Relaxed surfaces of Sc2ZrN3 (Immm)

Miller indices refer to the conventional cell with roughly a = 3.2 Å, b = 4.6 Å, c = 9.6 Å. A slab's termination, or an adsorbate's site, needn't be the most stable one. Unless it was free, the lattice is the bulk crystal's, which may come from another functional.

A (103) slab (15 N, 10 Sc and 5 Zr atoms), relaxed in r2SCAN:
30
Lattice="4.5199 0 0 -2.26 6.7894 0 0 0 24.0684" pbc="T T F"
N 2.26 2.271 7.542
N 0 4.514 7.518
N 2.26 6.758 7.53
Sc 0 2.236 7.588
Zr 2.26 4.53 7.604
Sc 0 6.785 7.6
N 0 2.247 9.746
N 2.26 4.521 9.707
N 0 6.781 9.741
Zr 2.26 2.232 9.812
Sc 0 4.532 9.815
Sc 2.26 6.784 9.797
Sc 0 2.27 12.04
N 2.26 2.266 12.045
N 0 4.509 12.023
Sc 2.26 4.505 12.029
Zr 0 6.782 12.034
N 2.26 6.782 12.034
Sc 2.26 2.243 14.253
Zr 0 4.543 14.257
N 2.26 4.528 14.322
N 0 6.783 14.327
Sc 2.26 6.78 14.271
N 0 2.255 14.361
N 0 0.018 16.538
Zr 0 2.245 16.464
N 0 4.504 16.527
Sc 2.26 4.539 16.48
Sc 0 6.78 16.469
N 2.26 2.261 16.551

A (010) slab (15 N, 10 Sc and 5 Zr atoms), relaxed in r2SCAN:
30
Lattice="3.2022 0 0 0 9.5967 0 0 0 24.0398" pbc="T T F"
N 1.601 1.573 7.514
N 1.601 4.798 7.542
N 1.601 8.024 7.514
Zr 0 0 7.627
Sc 0 3.211 7.573
Sc 0 6.386 7.573
N 0 0 9.72
N 0 3.196 9.726
N 0 6.4 9.726
Sc 1.601 1.633 9.798
Zr 1.601 4.798 9.791
Sc 1.601 7.964 9.798
Zr 0 0 12.02
N 1.601 1.604 12.02
Sc 0 3.187 12.02
N 1.601 4.798 12.02
Sc 0 6.41 12.02
N 1.601 7.993 12.02
Sc 1.601 1.633 14.242
Zr 1.601 4.798 14.248
Sc 1.601 7.964 14.242
N 0 0 14.32
N 0 3.196 14.313
N 0 6.4 14.313
Zr 0 0 16.413
N 1.601 1.573 16.525
Sc 0 3.211 16.466
N 1.601 4.798 16.497
Sc 0 6.386 16.466
N 1.601 8.024 16.525

A (105) slab (21 N, 14 Sc and 7 Zr atoms), relaxed in r2SCAN:
42
Lattice="4.5199 0 0 -2.26 9.3335 0 0 0 25.9944" pbc="T T F"
N 2.259 1.856 7.549
Sc 0.001 1.896 7.567
N 0 3.89 8.082
Zr 2.26 3.914 8.195
Sc 0 6.042 8.742
N 2.26 6.053 8.65
Sc 2.26 8.111 9.248
N 0 8.183 9.212
Zr 2.26 0.986 9.548
N 0 1.064 9.539
N 2.26 3.308 10.204
Sc 0 3.308 10.313
N 0 5.487 10.796
Sc 2.26 5.486 10.875
Zr 0 7.675 11.422
N 2.26 7.687 11.354
N 2.26 0.54 11.855
Sc 0 0.552 11.9
N 0 2.708 12.406
Sc 2.26 2.706 12.4
Zr 0 4.934 12.997
N 2.26 4.934 12.997
N 0 7.159 13.589
Sc 2.26 7.162 13.595
Sc 0 9.316 14.095
N 2.26 9.327 14.14
Zr 0 2.192 14.572
N 2.26 2.18 14.64
Sc 2.26 4.381 15.119
N 0 4.381 15.198
Sc 0 6.559 15.682
N 2.26 6.559 15.79
Zr 2.26 8.881 16.446
N 0 8.804 16.456
Sc 2.26 1.756 16.746
N 0 1.684 16.782
Sc 0 3.826 17.253
N 2.26 3.814 17.344
Zr 2.26 5.953 17.8
N 0 5.978 17.912
Sc -0.001 7.971 18.427
N 2.261 8.012 18.446
